Relaxed structures: In0.625Al0.1875Ga0.1875As0.9375P0.0625/GaSb on GaSb(001)

Each layer is strained to the substrate's lattice, and an alloy is one quasirandom cell.

Bulk In0.625Al0.1875Ga0.1875As0.9375P0.0625, strained in its (001) plane (3 Al, 15 As, 3 Ga, 10 In and 1 P atoms), relaxed in r2SCAN+rVV10:
32
Lattice="8.6394 0 0 0 8.6394 0 0 0 11.3743" pbc="T T T"
Ga 4.407 0.002 0.698
In 8.561 0.003 0.691
In 4.386 4.315 0.718
In 8.553 4.317 0.713
As 2.26 8.638 1.985
As 2.159 4.319 2.106
As 6.386 0.001 2.225
As 6.456 4.319 2.343
In 2.201 2.125 3.558
Al 6.449 2.127 3.571
In 2.201 6.513 3.557
Al 6.448 6.512 3.568
As 8.531 2.155 4.897
As 8.531 6.483 4.895
As 4.439 2.068 5.012
As 4.438 6.571 5.01
In 4.421 4.321 6.436
In 8.515 4.321 6.434
Ga 4.402 8.637 6.405
In 8.566 8.637 6.397
As 2.26 0.001 7.677
As 2.159 4.32 7.785
As 6.385 0.002 7.916
P 6.454 4.321 8.012
In 2.199 2.126 9.232
Al 6.447 2.186 9.218
In 2.198 6.514 9.23
Ga 6.445 6.462 9.229
As 8.527 2.158 10.555
As 8.53 6.481 10.565
As 4.44 2.071 10.67
As 4.434 6.565 10.679

A superlattice of the two layers (5 Al, 23 As, 28 Ga, 15 In, 1 P and 24 Sb atoms), relaxed in r2SCAN:
96
Lattice="8.6394 0 0 0 8.6394 0 0 0 35.4084" pbc="T T T"
Ga 4.359 0 0.7
In 8.599 0 0.702
In 4.358 4.32 0.702
In 8.584 4.32 0.755
As 2.258 0 2.044
As 6.381 0 2.193
As 2.175 4.319 2.16
As 6.442 4.32 2.325
In 2.204 2.127 3.603
Al 6.444 2.125 3.562
In 2.204 6.512 3.602
Al 6.443 6.514 3.562
As 8.517 2.156 4.905
As 8.517 6.483 4.904
As 4.453 2.066 5.028
As 4.452 6.572 5.027
In 4.429 4.321 6.45
In 8.509 4.32 6.443
Ga 4.414 8.637 6.421
In 8.559 8.638 6.408
As 2.263 0.001 7.682
As 2.161 4.32 7.793
As 6.387 0.002 7.934
P 6.457 4.319 8.029
In 2.205 2.124 9.242
Al 6.448 2.185 9.229
In 2.204 6.516 9.24
Ga 6.447 6.46 9.241
As 8.526 2.149 10.557
As 8.53 6.49 10.568
As 4.448 2.073 10.686
As 4.441 6.562 10.696
Ga 4.418 0.001 12.087
In 8.551 0.003 12.081
In 4.397 4.314 12.116
In 8.553 4.316 12.066
As 2.262 8.638 13.35
As 2.144 4.319 13.461
As 6.385 0.001 13.641
As 6.489 4.319 13.728
In 2.178 2.128 14.905
In 2.178 6.509 14.906
Al 6.462 2.143 14.973
Al 6.462 6.496 14.971
As 8.552 2.133 16.324
As 8.551 6.506 16.324
As 4.407 2.158 16.363
As 4.407 6.481 16.362
Ga 8.603 4.32 17.624
Ga 4.355 0 17.677
Ga 8.602 0 17.67
Ga 4.35 4.32 17.673
Sb 2.147 4.32 19.137
Sb 2.157 0 19.152
Sb 6.481 0 19.231
Sb 6.489 4.32 19.21
Ga 2.155 2.163 20.675
Ga 6.483 2.164 20.73
Ga 2.155 6.477 20.675
Ga 6.483 6.475 20.73
Sb 0.012 2.161 22.232
Sb 4.306 2.163 22.226
Sb 0.012 6.479 22.232
Sb 4.306 6.476 22.226
Ga 0.006 0 23.755
Ga 4.313 0 23.752
Ga 0.006 4.32 23.756
Ga 4.313 4.32 23.754
Sb 2.158 0 25.288
Sb 6.481 0 25.278
Sb 2.159 4.32 25.285
Sb 6.479 4.32 25.275
Ga 2.157 2.163 26.811
Ga 6.482 2.163 26.808
Ga 2.157 6.477 26.81
Ga 6.482 6.477 26.808
Sb 0.001 2.17 28.342
Sb 4.318 2.161 28.329
Sb 0.001 6.47 28.342
Sb 4.318 6.479 28.329
Ga 0.004 0 29.853
Ga 4.315 0 29.852
Ga 0.004 4.32 29.895
Ga 4.316 4.32 29.855
Sb 2.159 0 31.384
Sb 6.479 0 31.36
Sb 2.184 4.32 31.417
Sb 6.456 4.32 31.395
Ga 2.181 2.144 32.936
Ga 6.46 2.143 32.901
Ga 2.181 6.496 32.936
Ga 6.46 6.497 32.901
Sb 8.623 2.173 34.394
Sb 8.623 6.466 34.394
Sb 4.339 2.072 34.47
Sb 4.339 6.567 34.471
